Relaxed structures from a DFT study of these cases:
- a 2-atom Sn cluster on bare MgO(100)
- a single Sn adatom on bare MgO(100)
- a 3-atom Sn cluster on bare MgO(100)
- a 4-atom Sn cluster on bare MgO(100)
- a 5-atom Sn cluster on bare MgO(100)
- a 6-atom Sn cluster on bare MgO(100)

They can include metastable forms and reference structures, such as a clean host or a free molecule. Learned potentials proposed many of the starting structures, and made any amorphous part.

A slab (Mg48O48Sn4), relaxed in r2SCAN+rVV10 with the first 32 atoms held:
100
Lattice="11.8655 0 0 0 11.8655 0 0 0 22.7" pbc="T T F"
O 1.465 1.476 2
O 4.431 1.476 2
O 7.398 1.476 2
O 10.364 1.476 2
Mg 2.948 2.96 2.04
Mg 5.915 2.96 2.04
Mg 8.881 2.96 2.04
Mg 11.847 2.96 2.04
O 1.465 4.443 2
O 4.431 4.443 2
O 7.398 4.443 2
O 10.364 4.443 2
Mg 2.948 5.926 2.04
Mg 5.915 5.926 2.04
Mg 8.881 5.926 2.04
Mg 11.847 5.926 2.04
O 1.465 7.409 2
O 4.431 7.409 2
O 7.398 7.409 2
O 10.364 7.409 2
Mg 2.948 8.892 2.04
Mg 5.915 8.892 2.04
Mg 8.881 8.892 2.04
Mg 11.847 8.892 2.04
O 1.465 10.376 2
O 4.431 10.376 2
O 7.398 10.376 2
O 10.364 10.376 2
Mg 2.948 11.859 2.04
Mg 5.915 11.859 2.04
Mg 8.881 11.859 2.04
Mg 11.847 11.859 2.04
Mg 1.465 1.476 4.118
Mg 4.433 1.476 4.119
Mg 7.397 1.477 4.117
Mg 10.361 1.476 4.12
O 2.949 2.961 4.116
O 5.915 2.959 4.114
O 8.879 2.961 4.115
O 11.847 2.962 4.115
Mg 1.466 4.438 4.123
Mg 4.438 4.436 4.116
Mg 7.398 4.442 4.119
Mg 10.358 4.437 4.117
O 2.94 5.934 4.133
O 5.913 5.925 4.116
O 8.883 5.926 4.118
O 11.859 5.936 4.133
Mg 1.467 7.407 4.099
Mg 4.436 7.408 4.122
Mg 7.398 7.409 4.119
Mg 10.361 7.411 4.12
O 2.938 8.88 4.133
O 5.913 8.893 4.115
O 8.883 8.894 4.12
O 11.857 8.882 4.141
Mg 1.463 10.379 4.119
Mg 4.437 10.382 4.117
Mg 7.398 10.379 4.12
Mg 10.356 10.383 4.118
O 2.948 11.856 4.118
O 5.914 11.86 4.115
O 8.878 11.861 4.117
O 11.846 11.856 4.12
Mg 2.954 0.004 6.21
Mg 8.864 0.011 6.214
Mg 11.85 0.017 6.215
O 1.468 1.478 6.227
O 4.431 1.477 6.232
O 7.393 1.482 6.228
O 10.364 1.483 6.225
Mg 2.949 2.95 6.203
Mg 5.917 2.957 6.2
Mg 8.878 2.958 6.203
Mg 11.846 2.951 6.202
O 1.463 4.439 6.225
O 4.443 4.431 6.225
O 7.397 4.443 6.233
O 10.356 4.435 6.226
Mg 2.998 5.876 6.215
Mg 5.924 5.925 6.203
Mg 8.87 5.92 6.21
Mg 11.809 5.876 6.208
O 4.434 7.411 6.225
O 7.396 7.407 6.227
O 10.369 7.407 6.216
Mg 2.998 8.931 6.208
Mg 5.922 8.894 6.202
Mg 8.857 8.89 6.215
Mg 11.815 8.924 6.232
O 1.467 10.371 6.216
O 4.439 10.383 6.226
O 7.391 10.376 6.225
O 10.344 10.396 6.229
Mg 5.915 11.862 6.203
O 1.48 7.394 6.387
Sn 1.7 7.173 8.707
Sn 10.183 10.556 9.096
Sn 10.8 7.816 9.183
Sn 1.057 9.939 9.184

A slab (Mg48O48Sn4), relaxed in r2SCAN+rVV10 with the first 32 atoms held:
100
Lattice="11.8655 0 0 0 11.8655 0 0 0 22.7" pbc="T T F"
O 1.465 1.476 2
O 4.431 1.476 2
O 7.398 1.476 2
O 10.364 1.476 2
Mg 2.948 2.96 2.04
Mg 5.915 2.96 2.04
Mg 8.881 2.96 2.04
Mg 11.847 2.96 2.04
O 1.465 4.443 2
O 4.431 4.443 2
O 7.398 4.443 2
O 10.364 4.443 2
Mg 2.948 5.926 2.04
Mg 5.915 5.926 2.04
Mg 8.881 5.926 2.04
Mg 11.847 5.926 2.04
O 1.465 7.409 2
O 4.431 7.409 2
O 7.398 7.409 2
O 10.364 7.409 2
Mg 2.948 8.892 2.04
Mg 5.915 8.892 2.04
Mg 8.881 8.892 2.04
Mg 11.847 8.892 2.04
O 1.465 10.376 2
O 4.431 10.376 2
O 7.398 10.376 2
O 10.364 10.376 2
Mg 2.948 11.859 2.04
Mg 5.915 11.859 2.04
Mg 8.881 11.859 2.04
Mg 11.847 11.859 2.04
O 8.875 0.003 4.128
Mg 1.46 1.482 4.118
Mg 4.435 1.473 4.121
Mg 7.403 1.478 4.116
Mg 10.364 1.477 4.123
O 5.917 2.949 4.133
O 2.955 2.953 4.13
O 8.876 2.957 4.128
O 11.847 2.963 4.116
Mg 1.463 4.445 4.122
Mg 4.425 4.448 4.118
Mg 7.402 4.448 4.12
Mg 10.367 4.447 4.117
O 2.945 5.926 4.116
O 5.914 5.926 4.114
O 8.883 5.926 4.115
O 11.847 5.926 4.115
Mg 1.461 7.406 4.117
Mg 4.43 7.409 4.123
Mg 7.401 7.408 4.118
Mg 10.365 7.408 4.118
O 2.951 8.898 4.128
O 5.904 8.899 4.128
O 8.885 8.889 4.111
O 11.848 8.89 4.115
Mg 1.459 10.371 4.12
Mg 4.429 10.371 4.116
Mg 7.402 10.371 4.12
Mg 10.366 10.373 4.118
O 2.959 11.857 4.133
O 11.848 11.859 4.114
O 5.911 11.862 4.152
Mg 2.883 0.007 6.203
O 1.458 1.484 6.22
O 10.367 1.475 6.225
Mg 2.923 2.985 6.232
Mg 5.9 3.025 6.203
Mg 8.923 2.999 6.222
Mg 11.848 2.962 6.206
O 1.461 4.447 6.235
O 4.424 4.45 6.22
O 7.397 4.453 6.218
O 10.373 4.453 6.228
Mg 2.946 5.926 6.206
Mg 5.914 5.933 6.204
Mg 8.883 5.933 6.205
Mg 11.845 5.928 6.204
O 1.455 7.401 6.228
O 4.433 7.407 6.225
O 7.404 7.402 6.229
O 10.364 7.41 6.233
Mg 2.909 8.851 6.222
Mg 5.949 8.856 6.225
Mg 8.887 8.886 6.203
Mg 11.841 8.89 6.205
O 1.455 10.376 6.218
O 7.413 10.361 6.181
O 10.371 10.369 6.229
Mg 8.917 11.825 6.225
Mg 11.841 11.859 6.204
O 4.446 1.462 6.278
O 7.406 1.5 6.317
O 4.408 10.368 6.317
Mg 5.955 11.818 6.263
Sn 7.501 1.79 8.748
Sn 4.118 10.274 8.749
Sn 4.531 1.378 8.828
Sn 6.609 11.165 9.524

A slab (Mg48O48Sn4), relaxed in r2SCAN+rVV10 with the first 32 atoms held:
100
Lattice="11.8655 0 0 0 11.8655 0 0 0 22.7" pbc="T T F"
O 1.465 1.476 2
O 4.431 1.476 2
O 7.398 1.476 2
O 10.364 1.476 2
Mg 2.948 2.96 2.04
Mg 5.915 2.96 2.04
Mg 8.881 2.96 2.04
Mg 11.847 2.96 2.04
O 1.465 4.443 2
O 4.431 4.443 2
O 7.398 4.443 2
O 10.364 4.443 2
Mg 2.948 5.926 2.04
Mg 5.915 5.926 2.04
Mg 8.881 5.926 2.04
Mg 11.847 5.926 2.04
O 1.465 7.409 2
O 4.431 7.409 2
O 7.398 7.409 2
O 10.364 7.409 2
Mg 2.948 8.892 2.04
Mg 5.915 8.892 2.04
Mg 8.881 8.892 2.04
Mg 11.847 8.892 2.04
O 1.465 10.376 2
O 4.431 10.376 2
O 7.398 10.376 2
O 10.364 10.376 2
Mg 2.948 11.859 2.04
Mg 5.915 11.859 2.04
Mg 8.881 11.859 2.04
Mg 11.847 11.859 2.04
Mg 1.468 1.478 4.117
Mg 4.432 1.477 4.117
Mg 7.394 1.48 4.117
Mg 10.363 1.476 4.123
O 2.95 2.96 4.114
O 5.915 2.96 4.114
O 8.878 2.959 4.115
O 11.847 2.96 4.113
Mg 1.47 4.437 4.12
Mg 4.434 4.439 4.117
Mg 7.396 4.441 4.122
Mg 10.358 4.437 4.118
O 2.942 5.929 4.128
O 5.914 5.923 4.115
O 8.889 5.934 4.131
O 11.848 5.937 4.133
Mg 1.469 7.407 4.116
Mg 4.431 7.408 4.123
Mg 7.393 7.403 4.118
Mg 10.368 7.413 4.122
O 2.942 8.882 4.128
O 5.915 8.892 4.113
O 8.892 8.893 4.133
Mg 1.469 10.38 4.12
Mg 4.433 10.379 4.117
Mg 7.392 10.381 4.119
Mg 10.362 10.38 4.117
O 2.952 11.863 4.11
O 5.915 11.861 4.114
O 8.884 11.853 4.128
O 11.837 11.852 4.128
O 11.843 8.888 4.153
Mg 0.017 0.03 6.227
Mg 2.955 0 6.202
Mg 8.842 0.036 6.224
O 1.472 1.484 6.229
O 4.431 1.476 6.232
O 7.388 1.485 6.228
O 10.366 1.48 6.223
Mg 2.951 2.953 6.205
Mg 5.913 2.958 6.203
Mg 8.879 2.959 6.206
Mg 11.847 2.952 6.203
O 1.465 4.431 6.216
O 4.44 4.433 6.227
O 7.393 4.438 6.234
O 10.357 4.435 6.218
Mg 2.991 5.886 6.225
Mg 5.914 5.924 6.206
Mg 8.852 5.898 6.235
Mg 11.834 5.857 6.203
O 4.435 7.411 6.223
O 7.39 7.402 6.218
Mg 2.985 8.928 6.227
Mg 5.907 8.892 6.203
Mg 8.812 8.88 6.203
O 1.482 10.393 6.179
O 4.439 10.383 6.229
O 7.386 10.376 6.215
Mg 5.908 11.861 6.205
O 1.47 7.386 6.318
O 10.38 7.425 6.286
Mg 0.027 8.938 6.269
O 10.341 10.38 6.317
Sn 1.566 7.094 8.741
Sn 10.043 10.477 8.742
Sn 10.426 7.472 8.793
Sn 0.621 9.536 9.574

A slab (Mg48O48Sn4), relaxed in r2SCAN+rVV10 with the first 32 atoms held:
100
Lattice="11.8655 0 0 0 11.8655 0 0 0 22.7" pbc="T T F"
O 1.465 1.476 2
O 4.431 1.476 2
O 7.398 1.476 2
O 10.364 1.476 2
Mg 2.948 2.96 2.04
Mg 5.915 2.96 2.04
Mg 8.881 2.96 2.04
Mg 11.847 2.96 2.04
O 1.465 4.443 2
O 4.431 4.443 2
O 7.398 4.443 2
O 10.364 4.443 2
Mg 2.948 5.926 2.04
Mg 5.915 5.926 2.04
Mg 8.881 5.926 2.04
Mg 11.847 5.926 2.04
O 1.465 7.409 2
O 4.431 7.409 2
O 7.398 7.409 2
O 10.364 7.409 2
Mg 2.948 8.892 2.04
Mg 5.915 8.892 2.04
Mg 8.881 8.892 2.04
Mg 11.847 8.892 2.04
O 1.465 10.376 2
O 4.431 10.376 2
O 7.398 10.376 2
O 10.364 10.376 2
Mg 2.948 11.859 2.04
Mg 5.915 11.859 2.04
Mg 8.881 11.859 2.04
Mg 11.847 11.859 2.04
Mg 1.462 1.471 4.124
Mg 4.432 1.475 4.119
Mg 7.398 1.475 4.119
Mg 10.367 1.471 4.124
O 2.95 2.962 4.117
O 5.915 2.958 4.115
O 8.879 2.962 4.117
O 11.847 2.965 4.121
Mg 1.469 4.435 4.125
Mg 4.436 4.436 4.118
Mg 7.393 4.436 4.118
Mg 10.36 4.434 4.125
O 2.937 5.934 4.135
O 5.915 5.923 4.116
O 8.892 5.934 4.134
Mg 1.467 7.411 4.108
Mg 4.434 7.411 4.121
Mg 7.395 7.411 4.121
Mg 10.362 7.41 4.109
O 2.941 8.879 4.128
O 5.915 8.894 4.115
O 8.888 8.879 4.128
O 11.847 8.868 4.14
Mg 1.469 10.388 4.117
Mg 4.434 10.382 4.119
Mg 7.395 10.381 4.119
Mg 10.36 10.388 4.118
O 2.955 11.862 4.112
O 5.915 11.86 4.116
O 8.874 11.862 4.112
O 11.847 11.86 4.118
O 11.848 5.944 4.154
Mg 2.948 -0.001 6.208
Mg 8.882 -0.001 6.208
O 1.47 1.48 6.234
O 4.432 1.476 6.235
O 7.397 1.476 6.235
O 10.36 1.48 6.233
Mg 2.951 2.948 6.207
Mg 8.878 2.947 6.207
Mg 11.847 2.937 6.216
Mg 5.915 2.953 6.204
O 1.477 4.437 6.228
O 4.442 4.434 6.23
O 7.387 4.434 6.23
O 10.352 4.437 6.227
Mg 11.847 5.84 6.237
Mg 3.003 5.887 6.216
Mg 5.914 5.926 6.205
Mg 8.826 5.886 6.215
O 4.432 7.409 6.219
O 7.396 7.409 6.219
Mg 2.992 8.936 6.22
Mg 5.914 8.894 6.206
Mg 8.837 8.935 6.221
Mg 11.847 8.986 6.211
O 1.489 10.379 6.175
O 4.443 10.383 6.23
O 7.387 10.383 6.23
O 10.341 10.379 6.177
Mg 5.915 11.862 6.205
Mg 11.847 11.862 6.266
O 1.461 7.417 6.358
O 10.367 7.416 6.356
Sn 10.358 7.229 8.667
Sn 1.469 7.257 8.668
Sn 11.804 9.67 9.311
Sn 0.126 0.356 9.866

A slab (Mg48O48Sn4), relaxed in r2SCAN+rVV10 with the first 32 atoms held:
100
Lattice="11.8655 0 0 0 11.8655 0 0 0 22.7" pbc="T T F"
O 1.465 1.476 2
O 4.431 1.476 2
O 7.398 1.476 2
O 10.364 1.476 2
Mg 2.948 2.96 2.04
Mg 5.915 2.96 2.04
Mg 8.881 2.96 2.04
Mg 11.847 2.96 2.04
O 1.465 4.443 2
O 4.431 4.443 2
O 7.398 4.443 2
O 10.364 4.443 2
Mg 2.948 5.926 2.04
Mg 5.915 5.926 2.04
Mg 8.881 5.926 2.04
Mg 11.847 5.926 2.04
O 1.465 7.409 2
O 4.431 7.409 2
O 7.398 7.409 2
O 10.364 7.409 2
Mg 2.948 8.892 2.04
Mg 5.915 8.892 2.04
Mg 8.881 8.892 2.04
Mg 11.847 8.892 2.04
O 1.465 10.376 2
O 4.431 10.376 2
O 7.398 10.376 2
O 10.364 10.376 2
Mg 2.948 11.859 2.04
Mg 5.915 11.859 2.04
Mg 8.881 11.859 2.04
Mg 11.847 11.859 2.04
Mg 1.473 1.47 4.128
Mg 4.433 1.475 4.116
Mg 7.388 1.47 4.12
Mg 10.359 1.467 4.116
O 2.944 2.959 4.145
O 5.909 2.953 4.13
O 8.894 2.972 4.127
O 11.843 2.976 4.145
Mg 1.468 4.44 4.116
Mg 4.432 4.441 4.128
Mg 7.396 4.446 4.122
Mg 10.365 4.444 4.106
O 2.936 5.92 4.127
O 5.919 5.93 4.113
O 8.894 5.919 4.131
O 11.845 5.91 4.146
Mg 1.472 7.416 4.118
Mg 4.436 7.414 4.117
Mg 7.393 7.415 4.117
Mg 10.36 7.417 4.118
O 2.949 8.893 4.111
O 5.916 8.894 4.112
O 8.88 8.891 4.112
O 11.847 8.89 4.112
Mg 1.465 10.374 4.115
Mg 4.433 10.378 4.123
Mg 7.397 10.374 4.116
Mg 10.362 10.375 4.116
O 2.955 11.864 4.126
O 5.907 11.863 4.128
O 8.879 11.856 4.11
O 11.846 11.857 4.112
O 1.466 1.456 6.202
O 7.396 1.468 6.197
O 10.349 1.463 6.208
Mg 8.833 2.91 6.204
Mg 11.843 2.855 6.231
Mg 5.945 3.003 6.245
O 4.436 4.458 6.192
O 7.415 4.452 6.217
Mg 5.913 5.932 6.21
Mg 2.998 5.965 6.221
Mg 8.834 5.976 6.22
Mg 11.855 6.028 6.225
O 1.479 7.422 6.211
O 4.44 7.42 6.226
O 7.389 7.419 6.227
O 10.356 7.423 6.211
Mg 2.954 8.896 6.203
Mg 5.913 8.893 6.206
Mg 8.88 8.902 6.203
Mg 11.847 8.909 6.204
O 1.456 10.365 6.225
O 4.429 10.371 6.212
O 7.409 10.365 6.223
O 10.364 10.375 6.228
Mg 2.913 11.816 6.227
Mg 5.954 11.816 6.238
Mg 8.881 11.849 6.202
Mg 11.842 11.841 6.205
O 4.423 1.473 6.306
Mg 2.966 2.955 6.278
O 1.451 4.442 6.306
O 10.368 4.446 6.344
Sn 4.674 1.328 8.649
Sn 1.276 4.43 8.627
Sn 10.366 4.455 8.613
Sn 3.363 3.302 10.017

A slab (Mg48O48Sn4), relaxed in r2SCAN+rVV10 with the first 32 atoms held:
100
Lattice="11.8655 0 0 0 11.8655 0 0 0 22.7" pbc="T T F"
O 1.465 1.476 2
O 4.431 1.476 2
O 7.398 1.476 2
O 10.364 1.476 2
Mg 2.948 2.96 2.04
Mg 5.915 2.96 2.04
Mg 8.881 2.96 2.04
Mg 11.847 2.96 2.04
O 1.465 4.443 2
O 4.431 4.443 2
O 7.398 4.443 2
O 10.364 4.443 2
Mg 2.948 5.926 2.04
Mg 5.915 5.926 2.04
Mg 8.881 5.926 2.04
Mg 11.847 5.926 2.04
O 1.465 7.409 2
O 4.431 7.409 2
O 7.398 7.409 2
O 10.364 7.409 2
Mg 2.948 8.892 2.04
Mg 5.915 8.892 2.04
Mg 8.881 8.892 2.04
Mg 11.847 8.892 2.04
O 1.465 10.376 2
O 4.431 10.376 2
O 7.398 10.376 2
O 10.364 10.376 2
Mg 2.948 11.859 2.04
Mg 5.915 11.859 2.04
Mg 8.881 11.859 2.04
Mg 11.847 11.859 2.04
Mg 1.461 1.466 4.114
Mg 4.436 1.47 4.122
Mg 7.402 1.473 4.123
Mg 10.358 1.467 4.11
O 2.951 2.976 4.149
O 5.908 2.975 4.147
O 8.873 2.962 4.123
O 11.861 2.961 4.114
Mg 1.464 4.443 4.106
Mg 4.432 4.443 4.12
Mg 7.401 4.443 4.126
Mg 10.361 4.443 4.113
O 2.951 5.91 4.149
O 5.907 5.91 4.147
O 8.873 5.924 4.123
O 11.86 5.925 4.114
Mg 1.461 7.419 4.114
Mg 4.436 7.415 4.122
Mg 7.402 7.412 4.123
Mg 10.358 7.419 4.111
O 2.95 8.892 4.111
O 5.915 8.892 4.111
O 8.88 8.895 4.109
O 11.846 8.896 4.107
Mg 1.463 10.376 4.113
Mg 4.434 10.375 4.115
Mg 7.399 10.375 4.114
Mg 10.362 10.376 4.114
O 2.949 11.859 4.112
O 5.915 11.859 4.111
O 8.88 11.856 4.11
O 11.846 11.855 4.108
O 1.452 1.459 6.199
O 4.436 1.458 6.218
O 7.404 1.462 6.211
O 10.365 1.454 6.207
Mg 2.938 2.859 6.238
Mg 5.941 2.897 6.249
Mg 8.92 2.929 6.234
Mg 11.798 2.91 6.188
O 10.391 4.443 6.157
Mg 2.938 6.027 6.238
Mg 5.941 5.989 6.249
Mg 8.919 5.956 6.234
Mg 11.797 5.975 6.188
O 1.452 7.426 6.2
O 4.437 7.428 6.218
O 7.404 7.424 6.211
O 10.364 7.431 6.208
Mg 2.947 8.912 6.199
Mg 5.92 8.906 6.202
Mg 8.88 8.9 6.201
Mg 11.844 8.905 6.196
O 1.465 10.376 6.225
O 4.431 10.376 6.225
O 7.398 10.375 6.226
O 10.364 10.376 6.226
Mg 2.946 11.84 6.199
Mg 5.919 11.845 6.201
Mg 11.844 11.847 6.195
Mg 8.88 11.851 6.201
O 1.452 4.442 6.297
O 7.377 4.443 6.295
O 4.433 4.443 6.356
Sn 1.345 4.444 8.561
Sn 4.072 4.444 8.676
Sn 8.037 4.441 8.717
Sn 6.036 4.442 10.539

A slab (Mg48O48Sn4), relaxed in PBEsol with the first 32 atoms held:
100
Lattice="11.8655 0 0 0 11.8655 0 0 0 22.7" pbc="T T F"
O 1.465 1.476 2
O 4.431 1.476 2
O 7.398 1.476 2
O 10.364 1.476 2
Mg 2.948 2.96 2.04
Mg 5.915 2.96 2.04
Mg 8.881 2.96 2.04
Mg 11.847 2.96 2.04
O 1.465 4.443 2
O 4.431 4.443 2
O 7.398 4.443 2
O 10.364 4.443 2
Mg 2.948 5.926 2.04
Mg 5.915 5.926 2.04
Mg 8.881 5.926 2.04
Mg 11.847 5.926 2.04
O 1.465 7.409 2
O 4.431 7.409 2
O 7.398 7.409 2
O 10.364 7.409 2
Mg 2.948 8.892 2.04
Mg 5.915 8.892 2.04
Mg 8.881 8.892 2.04
Mg 11.847 8.892 2.04
O 1.465 10.376 2
O 4.431 10.376 2
O 7.398 10.376 2
O 10.364 10.376 2
Mg 2.948 11.859 2.04
Mg 5.915 11.859 2.04
Mg 8.881 11.859 2.04
Mg 11.847 11.859 2.04
Mg 1.467 1.477 4.132
Mg 4.432 1.477 4.131
Mg 7.394 1.479 4.131
Mg 10.363 1.475 4.138
O 2.95 2.96 4.128
O 5.915 2.96 4.127
O 8.878 2.959 4.129
O 11.847 2.96 4.127
Mg 1.469 4.438 4.134
Mg 4.434 4.439 4.131
Mg 7.396 4.441 4.135
Mg 10.358 4.439 4.133
O 2.943 5.929 4.142
O 5.914 5.923 4.128
O 8.888 5.933 4.143
O 11.849 5.936 4.147
Mg 1.469 7.408 4.13
Mg 4.43 7.409 4.138
Mg 7.394 7.404 4.133
Mg 10.368 7.413 4.135
O 2.942 8.882 4.143
O 5.915 8.892 4.127
O 8.891 8.894 4.147
Mg 1.468 10.379 4.136
Mg 4.432 10.378 4.132
Mg 7.393 10.38 4.134
Mg 10.363 10.379 4.13
O 2.952 11.862 4.123
O 5.915 11.861 4.128
O 8.884 11.853 4.142
O 11.837 11.853 4.143
O 11.844 8.889 4.167
Mg 2.955 0 6.227
Mg 2.951 2.953 6.228
Mg 5.913 2.958 6.227
Mg 8.878 2.959 6.23
Mg 11.847 2.952 6.228
O 1.466 4.431 6.249
O 10.356 4.434 6.25
Mg 5.914 5.923 6.23
Mg 11.834 5.861 6.233
O 7.389 7.401 6.25
Mg 5.907 8.892 6.228
Mg 8.816 8.879 6.233
O 1.483 10.393 6.214
O 7.386 10.376 6.249
Mg 5.908 11.862 6.228
Mg 0.014 0.028 6.258
Mg 8.843 0.035 6.251
O 1.472 1.485 6.258
O 4.431 1.476 6.261
O 7.387 1.486 6.257
O 10.366 1.481 6.254
O 4.441 4.432 6.257
O 7.393 4.438 6.264
Mg 2.99 5.888 6.25
Mg 8.855 5.9 6.26
O 1.472 7.385 6.342
O 4.436 7.41 6.254
O 10.377 7.422 6.307
Mg 0.024 8.934 6.305
Mg 2.983 8.925 6.258
O 4.44 10.383 6.259
O 10.34 10.383 6.342
Sn 1.567 7.089 8.772
Sn 10.459 7.503 8.835
Sn 10.047 10.478 8.772
Sn 0.669 9.578 9.552

A slab (Mg48O48Sn4), relaxed in rev-vdW-DF2 with the first 32 atoms held:
100
Lattice="11.8655 0 0 0 11.8655 0 0 0 22.7" pbc="T T F"
O 1.465 1.476 2
O 4.431 1.476 2
O 7.398 1.476 2
O 10.364 1.476 2
Mg 2.948 2.96 2.04
Mg 5.915 2.96 2.04
Mg 8.881 2.96 2.04
Mg 11.847 2.96 2.04
O 1.465 4.443 2
O 4.431 4.443 2
O 7.398 4.443 2
O 10.364 4.443 2
Mg 2.948 5.926 2.04
Mg 5.915 5.926 2.04
Mg 8.881 5.926 2.04
Mg 11.847 5.926 2.04
O 1.465 7.409 2
O 4.431 7.409 2
O 7.398 7.409 2
O 10.364 7.409 2
Mg 2.948 8.892 2.04
Mg 5.915 8.892 2.04
Mg 8.881 8.892 2.04
Mg 11.847 8.892 2.04
O 1.465 10.376 2
O 4.431 10.376 2
O 7.398 10.376 2
O 10.364 10.376 2
Mg 2.948 11.859 2.04
Mg 5.915 11.859 2.04
Mg 8.881 11.859 2.04
Mg 11.847 11.859 2.04
Mg 1.468 1.479 4.149
Mg 7.394 1.48 4.149
O 2.95 2.961 4.146
O 5.915 2.96 4.145
O 8.879 2.959 4.146
O 11.847 2.96 4.145
Mg 4.435 4.439 4.148
Mg 7.396 4.441 4.148
Mg 10.361 4.439 4.146
O 5.914 5.924 4.146
O 8.882 5.927 4.15
Mg 1.469 7.406 4.14
Mg 7.394 7.406 4.146
O 5.915 8.892 4.145
Mg 4.434 10.379 4.149
Mg 10.361 10.38 4.14
O 2.949 11.86 4.147
O 5.916 11.861 4.146
Mg 4.433 1.478 4.15
Mg 10.362 1.479 4.155
Mg 1.468 4.439 4.151
O 2.943 5.93 4.159
O 11.854 5.933 4.16
Mg 4.434 7.407 4.155
Mg 10.363 7.408 4.152
O 2.941 8.884 4.158
O 8.887 8.899 4.16
O 11.846 8.891 4.177
Mg 1.465 10.376 4.153
Mg 7.394 10.378 4.151
O 8.884 11.854 4.158
O 11.839 11.852 4.158
Mg 0.009 0.026 6.278
Mg 2.958 0.003 6.265
Mg 8.85 0.025 6.277
O 1.472 1.483 6.287
O 4.433 1.478 6.293
O 7.39 1.484 6.288
O 10.367 1.481 6.284
Mg 2.95 2.956 6.268
Mg 5.915 2.959 6.265
Mg 8.879 2.963 6.266
Mg 11.847 2.959 6.265
O 1.463 4.437 6.286
O 4.439 4.435 6.288
O 7.397 4.441 6.294
O 10.357 4.436 6.285
Mg 2.98 5.894 6.276
Mg 5.918 5.924 6.267
Mg 8.871 5.916 6.27
Mg 11.823 5.888 6.271
O 4.436 7.412 6.284
O 7.392 7.403 6.286
O 10.364 7.408 6.276
Mg 2.981 8.92 6.278
Mg 5.914 8.893 6.265
Mg 8.844 8.868 6.271
Mg 11.847 8.893 6.31
O 1.468 10.378 6.264
O 4.437 10.383 6.287
O 7.391 10.374 6.286
Mg 5.911 11.861 6.268
O 1.48 7.39 6.387
O 10.344 10.391 6.385
Sn 1.678 7.175 8.942
Sn 10.129 10.587 8.95
Sn 10.742 7.788 9.276
Sn 1.012 9.923 9.346

A slab (Mg48O48Sn4), relaxed in PBEsol with the first 32 atoms held:
100
Lattice="11.8655 0 0 0 11.8655 0 0 0 22.7" pbc="T T F"
O 1.465 1.476 2
O 4.431 1.476 2
O 7.398 1.476 2
O 10.364 1.476 2
Mg 2.948 2.96 2.04
Mg 5.915 2.96 2.04
Mg 8.881 2.96 2.04
Mg 11.847 2.96 2.04
O 1.465 4.443 2
O 4.431 4.443 2
O 7.398 4.443 2
O 10.364 4.443 2
Mg 2.948 5.926 2.04
Mg 5.915 5.926 2.04
Mg 8.881 5.926 2.04
Mg 11.847 5.926 2.04
O 1.465 7.409 2
O 4.431 7.409 2
O 7.398 7.409 2
O 10.364 7.409 2
Mg 2.948 8.892 2.04
Mg 5.915 8.892 2.04
Mg 8.881 8.892 2.04
Mg 11.847 8.892 2.04
O 1.465 10.376 2
O 4.431 10.376 2
O 7.398 10.376 2
O 10.364 10.376 2
Mg 2.948 11.859 2.04
Mg 5.915 11.859 2.04
Mg 8.881 11.859 2.04
Mg 11.847 11.859 2.04
Mg 1.472 1.472 4.143
Mg 4.432 1.476 4.128
Mg 7.388 1.472 4.136
Mg 10.36 1.468 4.13
O 5.909 2.953 4.146
O 8.893 2.972 4.141
Mg 1.467 4.439 4.129
Mg 4.432 4.441 4.143
Mg 7.396 4.445 4.137
Mg 10.366 4.445 4.118
O 2.936 5.92 4.141
O 5.92 5.93 4.125
O 8.894 5.919 4.145
Mg 1.471 7.414 4.133
Mg 4.435 7.413 4.13
Mg 7.394 7.415 4.13
Mg 10.361 7.416 4.132
O 2.949 8.893 4.125
O 5.916 8.894 4.125
O 8.88 8.891 4.124
O 11.847 8.889 4.126
Mg 1.465 10.374 4.128
Mg 4.433 10.378 4.136
Mg 7.397 10.374 4.13
Mg 10.362 10.375 4.129
O 2.955 11.864 4.139
O 5.906 11.863 4.141
O 8.878 11.856 4.123
O 11.846 11.857 4.125
O 2.944 2.959 4.16
O 11.843 2.975 4.16
O 11.845 5.911 4.161
O 1.465 1.453 6.23
O 7.395 1.468 6.229
O 10.347 1.461 6.238
Mg 8.836 2.912 6.231
O 4.437 4.46 6.221
O 7.417 4.454 6.25
Mg 5.913 5.933 6.233
Mg 2.996 5.964 6.248
Mg 8.837 5.975 6.245
O 1.48 7.423 6.244
O 10.355 7.424 6.241
Mg 2.953 8.896 6.227
Mg 5.913 8.893 6.229
Mg 8.88 8.902 6.226
Mg 11.846 8.908 6.228
O 4.428 10.371 6.245
Mg 8.88 11.848 6.226
Mg 11.841 11.84 6.229
O 4.42 1.468 6.33
Mg 11.842 2.857 6.263
Mg 2.965 2.956 6.314
Mg 5.945 3.004 6.281
O 1.453 4.444 6.332
Mg 11.855 6.025 6.26
O 4.441 7.421 6.256
O 7.389 7.42 6.256
O 1.455 10.364 6.254
O 7.409 10.364 6.252
O 10.364 10.375 6.257
Mg 2.912 11.817 6.251
Mg 5.954 11.817 6.264
O 10.368 4.446 6.365
Sn 10.372 4.462 8.638
Sn 4.685 1.327 8.671
Sn 1.272 4.395 8.664
Sn 3.447 3.356 9.995
